Relaxed structures from a DFT study of interstitial H in amorphous In-Ga-Zn oxide (In:Ga:Zn = 2:1:2)

They can include metastable forms and reference structures, such as a clean host or a free molecule. Learned potentials proposed many of the starting structures, and made any amorphous part.

A periodic cell (Ga14HIn28O91Zn28, charge +1), relaxed in r2SCAN:
162
Lattice="12.618 0 0 0 12.618 0 0 0 12.618" pbc="T T T"
O 8.57 6.653 0.027
In 1.491 9.237 0.148
O 4.312 10.416 0.066
Zn 5.755 4.218 0.153
Ga 6.833 7.157 0.358
In 10.649 7.945 0.703
O 4.284 3.12 0.797
O 7.577 3.602 0.806
In 9.412 4.821 0.835
O 11.28 5.876 0.784
O 9.448 9.877 0.751
O 2.956 7.889 0.876
O 5.581 5.938 1.106
O 12.35 12.541 1.098
Zn 5.202 1.497 1.198
O 12.258 9.312 1.281
O 6.524 8.639 1.377
O 1.296 5.183 1.469
O 7.065 11.535 1.453
Ga 8.198 0.415 1.566
O 1.625 2.139 1.595
Ga 7.827 9.873 1.709
In 10.902 11.159 1.679
Zn 2.718 3.748 1.776
In 4.268 9.337 1.825
In 1.992 0.025 1.919
O 2.168 10.465 1.94
Zn 12.346 1.688 2.16
O 6.866 1.472 2.322
Zn 2.39 6.618 2.346
O 11.232 3.181 2.4
Zn 12.217 4.893 2.373
O 9.678 0.053 2.557
O 4.242 0.513 2.641
Ga 7.508 3.254 2.711
O 10.188 7.665 2.719
O 8.711 4.903 2.82
Zn 5.873 11.923 3.031
Zn 5.293 5.584 3.149
O 3.382 4.954 3.183
In 0.761 9.482 3.221
O 3.999 7.72 3.305
O 8.514 9.815 3.402
O 5.186 10.157 3.51
O 1.13 7.455 3.65
O 11.542 10.558 3.643
O 0.738 0.547 3.685
Ga 9.623 6.221 3.692
O 6.027 3.719 3.777
Zn 4.815 2.014 3.959
H 3.644 12.433 4.044
Zn 10.421 3.359 4.127
O 11.245 5.397 4.089
O 8.585 2.53 4.177
Zn 8.904 0.55 4.303
O 6.282 6.756 4.334
In 10.236 9 4.335
Ga 5.413 8.466 4.401
O 7.242 12.05 4.565
Ga 2.823 4.408 4.858
Zn 2.883 7.495 4.965
Ga 7.807 10.355 5.004
O 3.389 12.451 4.988
O 3.282 2.652 5.139
O 1.317 10.319 5.057
In 12.114 12.093 5.054
O 1.022 4.453 5.158
O 9.164 7.168 5.229
Zn 1.974 1.128 5.266
In 0.042 6.448 5.282
O 6.803 8.998 5.627
O 10.212 0.271 5.665
O 5.742 1.598 5.676
In 7.176 3.174 5.707
Ga 7.441 6.774 5.774
O 3.565 5.72 5.918
O 11.556 8.287 5.853
O 4.16 8.708 5.851
In 3.262 10.614 5.915
O 10.792 3.284 6.047
O 9.37 10.051 6.004
Zn 6.221 12.415 6.214
O 8.126 4.983 6.269
O 1.532 7.485 6.402
O 0.386 1.129 6.459
In 0.175 3.412 6.75
In 0.554 9.334 6.867
Zn 10.003 1.785 7.008
Zn 5.112 5.577 7.045
O 5.022 11.101 6.98
O 12.009 11.158 7.011
In 4.36 2.385 7.131
In 10.039 5.07 7.091
O 12.117 5.513 7.203
Zn 5.585 9.125 7.202
O 6.406 6.998 7.283
Zn 9.63 11.587 7.262
O 8.128 2.171 7.413
O 5.899 3.865 7.435
In 10.159 8.663 7.542
O 3.047 0.82 7.637
Zn 2.591 6.366 7.576
O 7.61 11.972 7.56
O 2.217 10.236 7.722
Ga 12.396 0.102 7.968
O 2.865 3.637 8.111
O 10.59 0.418 8.405
O 10.08 6.782 8.402
Zn 4.39 12.219 8.41
Ga 7.453 0.931 8.663
O 5.565 1.169 8.727
O 0.04 2.679 8.669
O 12.149 8.524 8.677
O 9.832 3.874 8.797
In 7.686 3.95 8.794
O 4.223 6.217 8.808
Ga 12.169 6.578 8.797
O 9.398 10.042 8.838
In 1.923 1.869 9.05
O 1.411 6.363 9.087
O 6.053 9.118 9.07
Zn 7.54 10.554 9.071
In 6.103 7 9.428
O 0.891 12.568 9.468
In 2.171 10.638 9.687
O 7.711 5.785 9.785
In 3.483 4.542 9.936
O 8.268 12.516 9.985
O 7.414 2.394 10.145
O 4.064 11.416 10.12
Ga 10.064 0.094 10.233
In 11.396 3.347 10.29
O 11.647 5.619 10.337
Zn 11.754 9.372 10.436
In 9.598 6.221 10.543
Ga 2.102 7.311 10.484
O 3.062 8.837 10.512
In 5.314 2.133 10.621
O 3.156 2.422 10.646
O 5.374 4.217 10.83
O 11.209 1.315 11.005
In 5.154 9.606 10.963
O 10.793 11.191 11.044
O 10.311 8.236 11.22
O 7.25 10.333 11.156
O 0.737 10.405 11.196
Zn 9.181 9.911 11.266
O 2.758 5.805 11.44
O 0.566 3.512 11.514
O 5.664 7.514 11.491
O 9.724 4.032 11.561
O 0.653 7.602 11.641
In 0.023 12.429 11.597
Zn 7.18 12.183 11.742
Zn 8.465 2.548 11.798
Zn 3.854 12.158 11.955
O 5.505 0.632 12.051
In 0.429 5.503 12.132
Zn 1.931 2.301 12.245
O 2.094 0.23 12.328
O 8.584 0.766 12.465
Zn 4.121 6.641 12.524

A periodic cell (Ga14HIn28O91Zn28, charge +1), relaxed in HSE06:
162
Lattice="12.618 0 0 0 12.618 0 0 0 12.618" pbc="T T T"
In 1.463 9.223 0.142
O 4.328 10.396 0.05
Zn 5.749 4.214 0.172
Ga 6.825 7.16 0.335
In 10.673 7.945 0.702
O 4.291 3.119 0.829
O 7.579 3.611 0.821
In 9.385 4.848 0.818
O 11.266 5.875 0.783
O 9.463 9.884 0.771
O 2.943 7.9 0.87
O 5.572 5.952 1.087
O 12.341 12.524 1.086
Zn 5.203 1.49 1.212
O 12.263 9.303 1.289
O 6.541 8.637 1.354
O 1.292 5.181 1.472
O 7.074 11.531 1.456
Ga 8.201 0.406 1.563
O 1.635 2.117 1.598
Ga 7.827 9.87 1.713
In 10.909 11.158 1.699
Zn 2.714 3.743 1.793
In 4.257 9.333 1.808
In 1.976 0.012 1.915
O 2.154 10.466 1.925
Zn 12.359 1.674 2.174
O 6.887 1.474 2.317
O 11.267 3.163 2.448
Zn 12.205 4.881 2.371
Zn 2.376 6.622 2.353
O 9.676 0.04 2.553
O 4.254 0.512 2.667
Ga 7.518 3.251 2.72
O 10.19 7.668 2.705
O 8.748 4.891 2.815
Zn 5.873 11.912 3.028
Zn 5.282 5.578 3.147
O 3.368 4.951 3.207
In 0.775 9.477 3.221
O 3.977 7.732 3.298
O 8.526 9.817 3.395
O 5.2 10.135 3.466
O 11.559 10.547 3.642
O 0.738 0.524 3.69
Ga 9.634 6.227 3.686
O 1.121 7.459 3.66
O 6.042 3.72 3.781
Zn 4.826 2.025 3.983
Zn 10.406 3.377 4.138
O 11.251 5.413 4.096
H 3.648 12.452 4.052
O 8.58 2.527 4.191
Zn 8.895 0.543 4.294
O 6.261 6.766 4.324
In 10.24 8.998 4.318
Ga 5.398 8.471 4.388
O 7.236 12.036 4.571
Ga 2.821 4.41 4.885
Zn 2.879 7.499 4.976
Ga 7.811 10.342 4.99
In 12.108 12.093 5.044
O 3.371 12.438 4.987
O 1.335 10.285 5.052
O 3.291 2.661 5.162
O 1.028 4.46 5.209
O 9.145 7.2 5.191
Zn 1.982 1.132 5.288
In 0.037 6.448 5.293
O 10.215 0.258 5.648
O 6.789 9.006 5.609
O 5.756 1.613 5.7
In 7.193 3.181 5.724
Ga 7.436 6.778 5.745
O 11.551 8.286 5.84
O 4.154 8.729 5.839
O 3.57 5.721 5.934
In 3.249 10.619 5.928
O 9.371 10.039 5.982
O 10.772 3.29 6.069
O 8.151 4.997 6.197
Zn 6.225 12.416 6.218
O 1.521 7.476 6.407
O 0.386 1.15 6.472
In 0.135 3.424 6.76
In 0.551 9.323 6.851
Zn 9.997 1.757 6.986
O 5.005 11.115 6.981
O 12.037 11.161 6.978
In 4.383 2.394 7.147
In 10.008 5.061 7.123
Zn 5.124 5.575 7.057
O 12.075 5.526 7.203
Zn 5.589 9.145 7.187
O 6.425 6.996 7.268
Zn 9.631 11.568 7.255
O 8.138 2.18 7.434
O 5.936 3.871 7.449
In 10.154 8.646 7.506
O 3.052 0.852 7.648
Zn 2.591 6.355 7.584
O 7.611 11.98 7.566
O 2.188 10.251 7.719
Ga 12.418 0.084 7.952
O 2.928 3.641 8.145
O 10.617 0.41 8.386
O 10.051 6.794 8.393
Zn 4.375 12.229 8.415
Ga 7.454 0.932 8.666
O 5.567 1.167 8.74
O 0.073 2.748 8.688
O 12.132 8.521 8.656
In 7.674 3.936 8.85
O 9.808 3.905 8.837
O 4.246 6.219 8.814
Ga 12.161 6.58 8.795
O 9.429 10.048 8.783
In 1.925 1.891 9.045
O 1.399 6.378 9.082
O 6.063 9.121 9.061
Zn 7.578 10.553 9.078
In 6.118 7.02 9.404
O 0.896 12.574 9.458
In 2.164 10.614 9.684
O 7.704 5.793 9.781
In 3.527 4.543 9.947
O 8.291 12.527 9.976
O 4.044 11.398 10.113
Ga 10.085 0.095 10.204
O 7.399 2.377 10.167
In 11.397 3.353 10.308
O 11.629 5.632 10.334
Zn 11.694 9.412 10.379
In 9.592 6.231 10.527
Ga 2.096 7.298 10.486
O 3.054 8.824 10.495
In 5.297 2.111 10.627
O 3.143 2.418 10.652
O 5.384 4.177 10.843
In 5.155 9.605 10.945
O 11.23 1.304 10.983
O 10.793 11.191 11.021
O 7.255 10.346 11.139
O 10.301 8.244 11.233
O 0.731 10.39 11.183
Zn 9.177 9.925 11.333
O 2.777 5.8 11.421
O 0.537 3.52 11.546
O 5.669 7.526 11.467
O 9.73 4.021 11.578
In 0.025 12.415 11.59
O 0.667 7.568 11.663
Zn 7.181 12.198 11.733
Zn 8.461 2.547 11.816
Zn 3.843 12.135 11.95
O 5.487 0.627 12.054
In 0.416 5.498 12.147
Zn 1.918 2.294 12.246
O 2.082 0.212 12.334
O 8.583 0.762 12.468
Zn 4.118 6.67 12.507
O 8.554 6.646 12.615

A periodic cell (Ga14HIn28O91Zn28, charge +1), relaxed in r2SCAN:
162
Lattice="12.618 0 0 0 12.618 0 0 0 12.618" pbc="T T T"
Zn 5.685 4.327 0.078
O 8.598 6.795 0.066
In 1.627 9.396 0.153
Ga 6.85 7.275 0.355
O 4.232 3.139 0.648
O 7.543 3.744 0.691
In 9.399 4.924 0.739
O 11.329 5.909 0.745
In 10.617 7.976 0.698
O 9.468 9.872 0.697
O 2.977 7.931 0.866
O 12.312 12.502 0.956
O 5.606 6.033 1.067
Zn 5.26 1.609 1.169
O 12.319 9.295 1.203
O 6.483 8.773 1.346
Ga 8.262 0.508 1.449
O 7.114 11.615 1.378
O 1.335 5.144 1.458
O 1.794 1.919 1.617
Ga 7.862 9.946 1.649
In 10.921 11.162 1.619
Zn 2.733 3.671 1.787
In 4.262 9.385 1.809
O 2.2 10.496 2.047
Zn 12.392 1.543 2.057
O 6.966 1.588 2.202
Zn 12.238 4.833 2.32
Zn 2.454 6.596 2.327
O 11.359 3.104 2.369
O 9.686 0.068 2.481
O 4.394 0.502 2.525
In 2.255 12.603 2.644
Ga 7.541 3.346 2.651
O 8.818 4.894 2.73
O 10.268 7.659 2.729
Zn 5.926 11.92 2.958
O 3.429 4.902 3.142
Zn 5.338 5.654 3.147
In 0.706 9.409 3.154
O 4.053 7.689 3.282
O 8.502 9.796 3.364
O 5.133 10.21 3.505
O 0.463 0.489 3.615
Ga 9.686 6.194 3.649
O 1.18 7.416 3.622
O 11.486 10.483 3.584
O 6.198 3.948 3.765
Zn 10.505 3.286 4.07
O 11.291 5.349 4.063
Zn 8.898 0.618 4.2
O 8.621 2.582 4.154
Zn 4.447 1.394 4.264
O 6.366 6.844 4.31
Ga 5.441 8.502 4.376
In 10.211 8.967 4.361
O 7.256 12.096 4.501
O 3.082 12.518 4.694
Ga 2.914 4.345 4.814
Ga 7.816 10.397 4.949
Zn 2.948 7.449 4.986
O 1.295 10.257 4.966
In 12.018 12.03 4.993
O 1.124 4.467 5.218
In 0.083 6.42 5.215
O 9.204 7.092 5.208
O 3.218 2.608 5.301
O 10.141 0.257 5.618
In 7.1 3.243 5.598
O 6.772 9.107 5.614
O 5.671 1.642 5.728
In 3.275 10.681 5.654
O 3.681 5.694 5.848
Ga 7.468 6.777 5.782
O 11.59 8.248 5.846
O 4.15 8.767 5.793
Zn 2.061 0.976 5.886
O 10.867 3.282 6.015
O 9.338 10.037 6.009
Zn 6.271 12.486 6.159
O 8.132 5.001 6.399
O 1.578 7.354 6.406
O 0.242 1.017 6.489
In 0.247 3.334 6.753
In 0.664 9.267 6.779
O 4.943 11.249 6.815
Zn 9.977 1.808 6.914
O 11.867 10.981 6.919
In 10.137 5.126 6.987
Zn 5.527 9.28 7.14
O 12.226 5.464 7.194
Zn 5.084 5.699 7.158
Zn 9.503 11.643 7.177
O 8.116 2.24 7.321
In 4.319 2.565 7.261
O 6.429 7.092 7.267
O 5.897 3.954 7.378
Zn 2.337 5.795 7.372
O 2.232 10.379 7.549
O 7.566 12.039 7.536
In 10.312 8.791 7.598
O 2.975 0.953 7.691
Ga 12.193 12.532 7.882
O 2.799 3.939 8.024
O 10.212 6.833 8.341
Zn 4.393 12.279 8.327
O 10.465 0.419 8.363
Ga 7.409 1.063 8.594
In 7.75 4.093 8.607
O 5.527 1.253 8.686
O 0.202 2.708 8.713
O 9.901 3.986 8.742
Ga 12.275 6.554 8.735
O 12.327 8.483 8.66
O 9.314 9.986 8.917
O 6.023 9.303 8.993
O 4.56 6.133 9.08
O 1.539 6.264 9.094
Zn 7.511 10.692 9.07
In 1.778 1.487 9.349
O 0.684 12.313 9.304
In 6.345 7.27 9.404
In 2.147 10.612 9.554
H 4.911 5.392 9.692
O 7.774 5.861 9.771
O 8.177 0.035 9.931
O 7.386 2.597 10.039
O 4.013 11.477 10.019
In 2.849 4.41 10.099
In 11.469 3.429 10.204
Ga 9.965 0.267 10.271
O 11.766 5.643 10.315
O 3.166 8.866 10.275
In 9.698 6.228 10.437
Ga 2.216 7.366 10.392
O 3.233 2.391 10.466
In 5.33 2.283 10.578
Zn 12.07 8.979 10.579
O 5.11 4.348 10.798
O 11.241 1.451 10.905
In 5.13 9.744 10.935
Zn 9.291 9.95 11.072
O 0.768 10.374 11.148
O 7.229 10.419 11.133
O 10.67 11.38 11.077
O 10.385 8.215 11.179
O 0.954 3.695 11.333
O 9.78 4.132 11.486
O 2.76 5.945 11.49
O 0.749 7.707 11.545
O 5.732 7.67 11.465
In 12.537 12.371 11.516
O 1.932 0.45 11.561
Zn 8.41 2.71 11.71
Zn 7.127 12.279 11.691
Zn 3.713 12.291 11.834
O 5.431 0.701 11.977
In 0.504 5.622 12.152
O 8.581 0.9 12.336
Zn 2.041 2.27 12.296
Zn 4.192 6.742 12.464
O 4.006 10.46 12.594

A periodic cell (Ga14HIn28O91Zn28, charge +1), relaxed in HSE06:
162
Lattice="12.618 0 0 0 12.618 0 0 0 12.618" pbc="T T T"
O 8.598 6.757 0.001
Zn 5.642 4.311 0.063
In 1.599 9.394 0.144
Ga 6.859 7.252 0.31
O 4.207 3.129 0.654
O 7.521 3.765 0.696
In 9.396 4.921 0.729
O 11.316 5.917 0.721
In 10.648 7.988 0.688
O 9.495 9.88 0.704
O 2.951 7.948 0.865
O 5.59 6.034 1.018
O 12.207 12.547 0.988
Zn 5.262 1.605 1.152
O 12.333 9.291 1.217
O 6.538 8.731 1.322
O 1.322 5.192 1.449
O 7.146 11.599 1.371
Ga 8.265 0.505 1.466
Ga 7.877 9.927 1.648
O 1.755 1.989 1.714
In 10.899 11.169 1.657
Zn 2.712 3.71 1.778
In 4.271 9.359 1.796
O 2.2 10.492 2.019
Zn 12.383 1.55 2.125
O 6.962 1.591 2.187
Zn 12.235 4.844 2.314
Zn 2.428 6.629 2.345
O 11.357 3.123 2.386
O 9.665 0.058 2.518
O 4.396 0.478 2.482
In 2.245 12.614 2.518
Ga 7.523 3.343 2.636
O 8.872 4.865 2.73
O 10.247 7.675 2.702
Zn 5.936 11.903 2.93
Zn 5.324 5.669 3.125
O 3.408 4.929 3.158
In 0.737 9.435 3.165
O 4.03 7.694 3.291
O 8.532 9.806 3.359
O 5.198 10.171 3.439
Ga 9.706 6.207 3.63
O 11.511 10.483 3.596
O 0.511 0.474 3.683
O 1.175 7.449 3.657
O 6.212 3.979 3.753
Zn 10.425 3.33 4.029
O 8.584 2.563 4.145
O 11.316 5.394 4.055
Zn 8.891 0.6 4.232
Zn 4.444 1.356 4.234
O 6.329 6.854 4.311
In 10.226 8.967 4.347
Ga 5.426 8.517 4.369
O 7.25 12.073 4.51
O 3.09 12.484 4.62
Ga 2.89 4.352 4.81
Ga 7.837 10.384 4.943
Zn 2.935 7.465 5.031
O 1.301 10.232 5
In 12.017 12.016 5.023
In 0.079 6.45 5.236
O 9.196 7.107 5.174
O 3.235 2.621 5.258
O 1.115 4.482 5.255
O 10.156 0.241 5.64
In 7.11 3.252 5.579
O 6.78 9.102 5.598
Zn 2.014 1.014 5.698
O 5.696 1.636 5.68
Ga 7.465 6.801 5.748
In 3.242 10.725 5.705
O 4.138 8.812 5.777
O 3.625 5.651 5.924
O 11.584 8.274 5.853
O 10.757 3.306 5.986
O 9.363 10.037 5.995
Zn 6.291 12.482 6.172
O 8.108 5.019 6.358
O 1.567 7.343 6.446
O 0.288 1.104 6.554
In 0.099 3.366 6.67
In 0.671 9.257 6.809
O 4.945 11.25 6.818
Zn 9.958 1.786 6.921
In 10.066 5.139 7.016
O 11.954 11.041 6.955
Zn 5.127 5.694 7.109
Zn 5.536 9.295 7.121
In 4.368 2.535 7.188
O 12.135 5.497 7.161
O 6.439 7.098 7.244
Zn 9.551 11.613 7.242
O 8.1 2.239 7.334
O 5.905 3.941 7.346
O 3.028 0.925 7.532
Zn 2.356 5.735 7.453
In 10.297 8.758 7.58
O 2.209 10.396 7.594
O 7.582 12.043 7.562
Ga 12.279 12.565 7.945
O 2.839 3.776 8.2
Zn 4.374 12.276 8.331
O 10.542 0.445 8.375
O 10.146 6.839 8.363
Ga 7.418 1.058 8.614
In 7.717 4.062 8.628
O 12.288 8.457 8.641
O 5.526 1.24 8.664
O 0.122 2.882 8.658
O 9.851 3.982 8.745
Ga 12.246 6.535 8.733
O 9.383 10.057 8.849
In 1.807 1.758 8.981
O 4.545 6.135 9.016
O 6.05 9.278 8.979
O 1.493 6.238 9.092
Zn 7.547 10.673 9.063
In 6.326 7.242 9.37
O 0.827 12.513 9.376
H 4.819 5.373 9.598
In 2.182 10.656 9.591
O 7.746 5.842 9.758
O 8.257 0.089 9.938
O 4.048 11.477 10.04
O 7.312 2.597 10.06
In 11.421 3.445 10.21
Ga 10.046 0.288 10.268
In 2.852 4.277 10.289
O 11.721 5.639 10.317
O 3.159 8.859 10.258
Ga 2.206 7.356 10.354
O 3.103 2.148 10.538
In 9.657 6.242 10.458
In 5.249 2.194 10.551
Zn 12.069 8.984 10.551
O 4.994 4.242 10.773
O 11.31 1.473 10.914
In 5.168 9.725 10.903
Zn 9.339 10 11.091
O 0.774 10.378 11.12
O 7.28 10.434 11.087
O 10.749 11.402 11.056
O 10.38 8.235 11.182
O 0.989 3.694 11.385
O 5.745 7.659 11.425
O 9.751 4.121 11.488
O 2.766 5.965 11.471
O 0.745 7.703 11.521
In 0 12.402 11.572
Zn 8.361 2.705 11.719
Zn 7.191 12.289 11.681
Zn 3.791 12.223 11.91
O 5.481 0.687 11.974
In 0.497 5.633 12.144
O 1.999 0.177 12.197
Zn 2.019 2.123 12.341
O 8.608 0.913 12.368
Zn 4.177 6.801 12.447
O 4.139 10.385 12.593

A periodic cell (Ga14HIn28O91Zn28, charge +1), relaxed in r2SCAN:
162
Lattice="12.618 0 0 0 12.618 0 0 0 12.618" pbc="T T T"
O 4.084 10.403 0.007
Zn 5.819 4.303 0.127
In 1.654 9.395 0.103
Ga 6.846 7.228 0.315
O 4.362 3.176 0.719
O 11.354 5.902 0.736
In 10.749 7.962 0.719
O 7.626 3.67 0.755
In 9.453 4.888 0.785
O 9.517 9.872 0.822
O 2.956 7.917 0.882
O 12.175 12.594 0.856
O 5.611 6.012 1.084
Zn 5.292 1.608 1.221
O 12.364 9.332 1.222
O 6.515 8.723 1.314
O 1.365 5.14 1.418
O 7.139 11.572 1.386
Ga 8.292 0.465 1.476
O 1.796 1.967 1.647
Zn 2.786 3.68 1.745
Ga 7.853 9.899 1.709
In 10.983 11.199 1.696
In 4.272 9.361 1.831
Zn 12.387 1.588 2.016
O 2.228 10.513 2.032
O 6.995 1.529 2.241
O 11.328 3.143 2.338
Zn 12.282 4.843 2.316
Zn 2.434 6.587 2.336
O 9.692 0.049 2.539
O 4.412 0.483 2.539
In 2.27 0.016 2.608
Ga 7.558 3.308 2.685
O 10.232 7.659 2.705
O 8.816 4.907 2.77
Zn 5.957 11.924 2.975
O 3.427 4.919 3.152
Zn 5.347 5.617 3.155
In 0.77 9.443 3.177
O 4.035 7.721 3.303
O 8.479 9.773 3.412
O 0.425 0.435 3.522
O 5.22 10.184 3.49
O 1.18 7.434 3.625
O 11.534 10.498 3.621
Ga 9.697 6.206 3.678
O 6.192 3.909 3.775
Zn 10.485 3.325 4.047
O 11.318 5.385 4.041
Zn 8.903 0.617 4.24
O 8.624 2.57 4.165
Zn 4.455 1.405 4.259
O 6.339 6.838 4.321
In 10.232 8.991 4.308
Ga 5.438 8.504 4.402
O 7.271 12.079 4.536
O 3.077 12.53 4.696
Ga 2.875 4.363 4.817
Zn 2.925 7.491 4.984
O 1.312 10.287 5.008
Ga 7.809 10.378 4.996
In 12.067 12.076 5.032
O 1.077 4.469 5.154
In 0.095 6.446 5.235
O 9.216 7.15 5.226
O 3.244 2.634 5.292
O 10.176 0.3 5.634
In 7.123 3.237 5.617
O 5.694 1.623 5.724
O 6.784 9.077 5.662
In 3.268 10.716 5.722
Ga 7.471 6.792 5.773
O 11.623 8.3 5.789
O 4.15 8.792 5.814
Zn 2.091 1.021 5.888
O 3.607 5.702 5.873
O 10.79 3.308 5.992
O 9.373 10.033 6.001
Zn 6.28 12.467 6.188
O 8.109 5.014 6.296
O 1.571 7.437 6.416
O 0.272 1.114 6.469
In 0.161 3.414 6.69
In 0.649 9.33 6.835
O 4.954 11.238 6.865
Zn 9.957 1.857 6.982
In 10.043 5.104 7.033
Zn 5.123 5.683 7.038
O 11.953 11.113 6.981
Zn 9.559 11.689 7.117
In 4.378 2.529 7.229
O 12.116 5.523 7.153
Zn 5.527 9.245 7.187
O 8.069 2.205 7.348
O 6.428 7.07 7.271
O 5.909 3.96 7.422
In 10.278 8.664 7.442
Zn 2.531 6.1 7.529
O 7.59 11.984 7.543
O 2.239 10.401 7.628
O 3.004 0.946 7.683
Ga 12.259 0.074 7.946
O 2.837 3.768 8.128
O 10.468 0.449 8.38
O 10.085 6.83 8.359
Zn 4.373 12.272 8.37
Ga 7.399 0.999 8.621
O 0.043 2.779 8.641
O 12.195 8.497 8.626
O 5.518 1.238 8.727
O 9.827 3.899 8.732
In 7.684 4.019 8.747
Ga 12.201 6.553 8.738
O 9.43 10.095 8.731
O 4.232 6.28 8.816
O 6.065 9.224 9.036
O 1.425 6.337 9.075
Zn 7.515 10.651 9.134
In 1.855 1.943 9.171
In 6.117 7.08 9.401
H 10.06 10.461 9.409
O 0.81 12.601 9.364
In 2.151 10.752 9.618
O 7.724 5.857 9.751
O 8.122 12.519 9.948
In 3.553 4.595 9.966
O 7.43 2.437 10.095
O 4.077 11.466 10.079
Ga 9.901 0.236 10.276
In 11.388 3.409 10.254
O 11.661 5.67 10.31
Ga 2.177 7.349 10.391
O 3.063 8.91 10.401
In 9.604 6.275 10.516
O 3.202 2.535 10.632
Zn 12.043 8.977 10.561
In 5.33 2.171 10.668
O 5.459 4.268 10.802
O 10.62 11.225 10.822
O 11.146 1.396 10.923
In 5.11 9.669 10.935
O 0.711 10.402 11.122
O 10.343 8.277 11.229
O 7.271 10.32 11.195
O 2.779 5.878 11.428
O 0.585 3.514 11.493
O 9.723 4.113 11.502
O 5.656 7.586 11.459
Zn 9.203 9.949 11.469
In 12.562 12.428 11.454
O 0.715 7.679 11.564
Zn 8.454 2.63 11.766
Zn 7.113 12.19 11.766
O 1.985 0.322 11.861
Zn 3.743 12.237 11.946
O 5.462 0.632 12.061
In 0.51 5.527 12.084
O 8.616 0.795 12.346
Zn 1.882 2.228 12.267
Zn 4.136 6.689 12.535
O 8.583 6.717 12.616

A periodic cell (Ga14HIn28O91Zn28, charge +1), relaxed in HSE06:
162
Lattice="12.618 0 0 0 12.618 0 0 0 12.618" pbc="T T T"
Zn 5.807 4.296 0.145
In 1.625 9.384 0.115
Ga 6.832 7.228 0.29
O 11.338 5.901 0.736
In 10.766 7.963 0.718
O 4.364 3.171 0.757
O 7.625 3.677 0.768
In 9.421 4.92 0.768
O 9.529 9.877 0.817
O 12.139 12.58 0.834
O 2.944 7.926 0.868
O 5.596 6.022 1.063
Zn 5.293 1.594 1.232
O 12.37 9.321 1.234
O 6.533 8.72 1.285
O 1.363 5.149 1.42
O 7.149 11.567 1.382
Ga 8.292 0.458 1.478
O 1.815 1.942 1.66
Ga 7.859 9.894 1.698
In 10.979 11.196 1.708
Zn 2.782 3.675 1.774
In 4.266 9.356 1.81
Zn 12.409 1.559 2.019
O 2.225 10.515 2.028
O 7.009 1.531 2.245
Zn 12.273 4.828 2.312
Zn 2.42 6.594 2.344
O 11.379 3.115 2.393
O 9.686 0.033 2.538
In 2.292 0.006 2.636
O 4.419 0.481 2.569
Ga 7.572 3.305 2.693
O 10.231 7.662 2.689
O 8.86 4.888 2.764
Zn 5.965 11.909 2.967
O 3.41 4.918 3.186
Zn 5.338 5.602 3.155
In 0.779 9.451 3.182
O 4.011 7.739 3.289
O 8.495 9.778 3.396
O 5.247 10.159 3.438
O 0.435 0.385 3.516
O 1.169 7.446 3.637
O 11.539 10.486 3.619
Ga 9.709 6.21 3.67
O 6.218 3.915 3.783
O 11.326 5.401 4.049
Zn 10.483 3.335 4.061
Zn 8.891 0.606 4.229
O 8.626 2.563 4.179
Zn 4.458 1.412 4.284
O 6.308 6.844 4.316
In 10.232 8.986 4.295
Ga 5.419 8.51 4.386
O 7.266 12.062 4.543
O 3.072 12.531 4.718
Ga 2.87 4.38 4.859
Zn 2.912 7.513 4.977
O 1.319 10.274 5.011
Ga 7.812 10.361 4.975
In 12.061 12.074 5.023
O 1.079 4.479 5.211
In 0.089 6.45 5.247
O 9.192 7.178 5.181
O 3.262 2.652 5.313
O 10.177 0.283 5.616
In 7.14 3.244 5.626
O 6.77 9.079 5.639
O 5.712 1.631 5.74
Ga 7.463 6.795 5.744
O 11.607 8.3 5.788
O 4.138 8.822 5.795
In 3.241 10.729 5.762
Zn 2.098 1.053 5.898
O 3.605 5.726 5.894
O 10.782 3.317 6.02
O 9.368 10.02 5.99
O 8.131 5.027 6.236
Zn 6.284 12.462 6.193
O 1.554 7.461 6.41
O 0.274 1.137 6.475
In 0.135 3.434 6.717
In 0.626 9.334 6.826
Zn 9.953 1.826 6.944
O 4.943 11.244 6.869
Zn 5.137 5.668 7.043
O 11.97 11.125 6.954
In 10.017 5.094 7.066
Zn 9.558 11.674 7.107
In 4.404 2.524 7.241
O 12.081 5.538 7.154
Zn 5.531 9.256 7.167
O 6.44 7.067 7.255
O 8.085 2.217 7.37
O 5.941 3.954 7.425
In 10.262 8.648 7.427
Zn 2.565 6.202 7.543
O 2.208 10.39 7.641
O 7.593 11.995 7.553
O 3.016 0.951 7.685
Ga 12.282 0.068 7.932
O 2.895 3.735 8.16
O 10.492 0.44 8.353
O 10.055 6.838 8.354
Zn 4.375 12.278 8.379
Ga 7.406 1.007 8.63
O 12.172 8.495 8.617
O 5.525 1.239 8.739
O 0.076 2.823 8.666
Ga 12.197 6.556 8.735
O 9.435 10.089 8.708
O 9.805 3.946 8.783
In 7.672 4.008 8.79
O 4.253 6.275 8.813
O 6.06 9.223 9.026
O 1.421 6.363 9.065
Zn 7.525 10.655 9.134
In 1.873 1.945 9.159
In 6.126 7.097 9.377
H 10.063 10.448 9.386
O 0.82 12.6 9.355
In 2.148 10.734 9.624
O 7.712 5.862 9.743
O 8.154 12.539 9.942
In 3.564 4.595 9.966
O 7.411 2.435 10.115
O 4.062 11.45 10.072
Ga 9.937 0.221 10.23
In 11.396 3.41 10.276
O 11.654 5.676 10.304
Ga 2.158 7.348 10.404
O 3.058 8.898 10.386
In 9.6 6.259 10.497
O 3.185 2.531 10.643
Zn 12.028 8.978 10.553
In 5.31 2.162 10.673
O 5.441 4.241 10.817
O 10.635 11.208 10.782
O 11.163 1.382 10.894
In 5.106 9.664 10.92
O 0.718 10.391 11.126
O 10.341 8.263 11.244
O 7.274 10.336 11.169
O 2.774 5.873 11.41
O 5.653 7.594 11.432
O 0.554 3.523 11.536
O 9.73 4.107 11.518
Zn 9.215 9.953 11.468
In 12.571 12.422 11.45
O 0.704 7.669 11.575
Zn 8.453 2.626 11.78
Zn 7.125 12.202 11.76
O 1.975 0.311 11.865
Zn 3.737 12.22 11.939
O 5.453 0.633 12.057
In 0.495 5.526 12.1
Zn 1.877 2.218 12.273
O 8.612 0.797 12.359
Zn 4.128 6.707 12.511
O 8.558 6.705 12.581
O 4.107 10.391 12.614
